Relaxed structures: Pm-3m Sr3SnO(110) on F-43m BN(110)

1 cell of Sr3SnO(110) on 4 of BN(110), with [001] along [1-10]; the film is strained by −0.5% and −0.5% in the plane and +0.3% along its normal. The learned potential PET-MAD placed the film on the substrate, for up to three pairs of terminations. DFT then relaxed up to 6 Å on each side of the interface, with the rest of the substrate held and the rest of the film rigid, and the same atoms of each slab alone.

The interface (44 B, 44 N, 4 O, 4 Sn and 12 Sr atoms), relaxed in r2SCAN+rVV10:
108
Lattice="5.1061 0 0 0 7.2211 0 0 0 43.2" pbc="T T F"
N 1.276 2.765 7.226
N 3.829 2.765 7.226
N 1.276 6.375 7.226
N 3.829 6.375 7.226
B 2.553 3.421 7.446
B 5.106 3.421 7.446
B 2.553 7.031 7.446
B 5.106 7.031 7.446
B 1.276 1.801 8.449
B 3.829 1.801 8.449
B 1.276 5.412 8.449
B 3.829 5.412 8.449
N 0 0.923 8.467
N 2.553 0.923 8.467
N 0 4.534 8.467
N 2.553 4.534 8.467
N 1.276 2.706 9.774
N 3.829 2.706 9.774
B 0 3.607 9.79
B 2.553 3.607 9.79
N 1.276 6.317 9.774
N 3.829 6.317 9.774
B 0 7.217 9.79
B 2.553 7.217 9.79
N 0 0.903 11.042
N 2.553 0.903 11.042
B 1.276 1.805 11.042
B 3.83 1.805 11.042
N 0 4.513 11.042
N 2.553 4.513 11.042
B 1.276 5.416 11.042
B 3.83 5.416 11.042
B 0 0 12.319
B 2.553 0 12.319
N 1.276 2.708 12.319
N 3.83 2.708 12.319
B 0 3.611 12.319
B 2.553 3.611 12.319
N 1.276 6.319 12.319
N 3.83 6.319 12.319
N 0 0.903 13.596
N 2.553 0.903 13.596
B 1.276 1.805 13.596
B 3.83 1.805 13.596
N 0 4.513 13.596
N 2.553 4.513 13.596
B 1.276 5.416 13.596
B 3.83 5.416 13.596
B 0 0 14.872
B 2.553 0 14.872
N 1.276 2.708 14.872
N 3.83 2.708 14.872
B 0 3.611 14.872
B 2.553 3.611 14.872
N 1.276 6.319 14.872
N 3.83 6.319 14.872
N 0 0.903 16.149
N 2.553 0.903 16.149
B 1.276 1.805 16.149
B 3.83 1.805 16.149
N 0 4.513 16.149
N 2.553 4.513 16.149
B 1.276 5.416 16.149
B 3.83 5.416 16.149
N 1.277 2.701 17.427
N 3.824 2.702 17.428
B 2.55 3.602 17.411
B 5.104 3.598 17.412
N 1.273 6.319 17.42
N 3.827 6.32 17.419
B 2.549 7.217 17.418
B 5.103 7.219 17.407
N 5.104 0.926 18.731
N 2.547 4.529 18.706
N 5.1 4.517 18.703
B 1.267 5.405 18.727
B 3.828 5.406 18.726
N 2.551 0.908 18.75
B 1.28 1.806 18.765
B 3.822 1.807 18.766
B 5.104 7.037 19.727
B 5.103 3.416 19.751
B 2.552 3.453 19.773
B 2.55 7.022 19.802
N 1.281 2.78 20.013
N 3.821 2.778 20.016
N 1.258 6.349 19.976
N 3.842 6.349 19.974
Sr 5.091 5.159 22.105
Sr 2.536 2.587 22.943
O 5.09 3.072 23.518
Sn 2.537 6.414 23.783
Sr 5.089 1.086 25.149
Sr 5.088 4.561 25.448
Sn 2.534 2.873 27.231
Sr 2.534 6.549 27.191
O 5.087 6.518 27.224
Sr 5.088 1.109 28.982
Sr 5.088 4.72 28.982
O 5.085 2.912 30.787
Sr 2.534 2.956 30.785
Sn 2.533 6.47 30.8
Sr 5.087 0.971 32.45
Sr 5.089 4.613 32.83
Sn 2.534 2.817 34.32
Sr 2.534 6.385 34.545
O 5.084 6.757 34.454
Sr 5.085 1.537 35.866

The strained slab of Pm-3m Sr3SnO(110) alone (4 O, 4 Sn and 12 Sr atoms), relaxed in r2SCAN+rVV10:
20
Lattice="5.1061 0 0 0 7.2211 0 0 0 26.88" pbc="T T F"
Sr 5.07 5.174 6.556
Sr 2.514 2.821 7.935
O 5.071 3.2 8.001
Sn 2.516 6.46 8.106
Sr 5.069 1.063 9.613
Sr 5.069 4.634 9.969
Sn 2.517 2.892 11.611
Sr 2.517 6.601 11.635
O 5.069 6.575 11.641
Sr 5.071 1.161 13.441
Sr 5.071 4.772 13.441
Sr 2.517 3.008 15.244
O 5.069 2.964 15.246
Sn 2.517 6.522 15.259
Sr 5.07 1.023 16.909
Sr 5.073 4.665 17.289
Sn 2.518 2.869 18.779
O 5.067 6.809 18.913
Sr 2.517 6.437 19.004
Sr 5.069 1.589 20.325
